Relaxed point defects in SbAs3B4O16 (P-4)

Each is one defect in a periodic cell, named by the atoms that it adds and removes. Nearby atoms may have rearranged, and its site needn't be the most stable one. Unless it was free, the lattice is the bulk crystal's, which may come from another functional.

One O vacancy (As15B20O79Sb5), relaxed in r2SCAN:
119
Lattice="4.527 9.054 0 9.054 -4.527 0 13.5809 4.527 -13.8668" pbc="T T T"
Sb 13.783 4.783 -13.73
O 17.461 12.303 -12.893
O 18.89 1.341 -12.779
O 17.344 3.224 -12.804
O 21.888 3.281 -12.78
O 18.904 5.83 -12.828
O 23.431 5.847 -12.765
O 17.388 7.734 -12.832
O 21.9 7.745 -12.826
O 18.938 10.373 -12.751
B 18.133 11.402 -12.055
B 18.094 2.277 -11.999
B 18.158 6.795 -12.038
B 22.65 6.829 -11.992
B 13.426 7.132 -11.75
O 14.737 7.387 -11.431
O 17.113 1.559 -11.173
O 14.61 3.049 -11.184
O 19.095 3.03 -11.171
O 17.15 6.045 -11.214
O 21.652 6.091 -11.178
O 19.137 7.524 -11.215
O 23.648 7.56 -11.196
O 17.128 10.65 -11.217
O 12.626 6.25 -11.046
As 15.871 11.355 -10.352
As 15.842 2.288 -10.319
As 15.913 6.753 -10.328
As 20.389 6.825 -10.318
As 20.287 2.324 -10.221
O 16.531 8.061 -9.485
O 15.15 10.101 -9.47
O 15.145 1.046 -9.415
O 12.018 3.542 -9.423
O 16.555 3.52 -9.4
O 10.582 5.552 -9.397
O 15.143 5.556 -9.442
O 19.669 5.603 -9.401
O 11.999 8.096 -9.385
O 21.089 8.075 -9.434
B 15.83 9.088 -8.662
B 15.848 0.025 -8.628
B 11.313 4.523 -8.6
B 15.842 4.523 -8.611
B 20.357 4.598 -8.586
O 14.825 -0.689 -7.852
O 12.332 0.704 -7.869
O 14.806 8.386 -7.882
O 16.86 0.711 -7.815
O 10.294 3.826 -7.821
O 14.803 3.841 -7.846
O 19.338 3.871 -7.826
O 12.32 5.24 -7.816
O 16.837 5.24 -7.809
O 12.326 9.805 -7.797
As 13.578 0.015 -6.957
As 9.052 4.535 -6.918
As 13.573 4.54 -6.921
As 18.093 4.549 -6.909
As 13.587 9.079 -6.935
O 12.882 -1.226 -6.054
O 14.277 1.266 -6.076
O 14.293 5.794 -6.058
O 18.818 5.806 -6.056
O 12.89 7.82 -6.061
O 9.778 1.259 -6.043
O 8.361 3.285 -6.025
O 12.874 3.292 -6.034
O 17.415 3.296 -6.015
O 9.765 5.789 -6.047
B 13.59 -2.237 -5.251
B 9.071 2.267 -5.231
B 13.579 2.261 -5.246
B 9.068 6.792 -5.222
B 13.595 6.812 -5.25
O 12.558 1.546 -4.474
O 8.042 1.554 -4.458
O 5.557 2.988 -4.459
O 14.603 2.952 -4.46
O 8.041 6.083 -4.455
O 12.585 6.105 -4.461
O 17.105 6.104 -4.472
O 14.622 7.519 -4.478
O 10.08 2.959 -4.432
O 10.089 7.478 -4.428
As 11.323 -2.266 -3.573
As 6.799 2.27 -3.568
As 6.797 6.792 -3.553
As 11.338 2.261 -3.544
As 11.338 6.766 -3.534
O 7.532 -0.994 -2.695
O 12.061 -1.017 -2.69
O 6.063 1.005 -2.708
O 10.608 0.984 -2.685
O 7.54 3.516 -2.694
O 12.099 3.497 -2.697
O 6.086 5.519 -2.69
O 10.643 5.497 -2.674
O 15.106 5.534 -2.736
O 7.526 8.067 -2.719
B 6.784 -0.006 -1.911
B 11.348 -0.016 -1.892
B 6.826 4.529 -1.885
B 6.727 9.017 -1.898
B 11.429 4.503 -1.834
O 5.845 -0.772 -1.101
O 10.384 -0.795 -1.074
O 3.159 0.777 -1.079
O 7.714 0.788 -1.082
O 12.266 0.752 -1.067
O 10.419 3.714 -1.081
O 5.885 3.769 -1.067
O 7.783 5.298 -1.092
O 5.779 8.299 -1.15
O 12.323 5.234 -1.04
Sb 9.09 0.074 -0.055
Sb 4.508 0.008 -0.049
Sb 9.124 4.538 -0.029
Sb 4.575 4.575 0
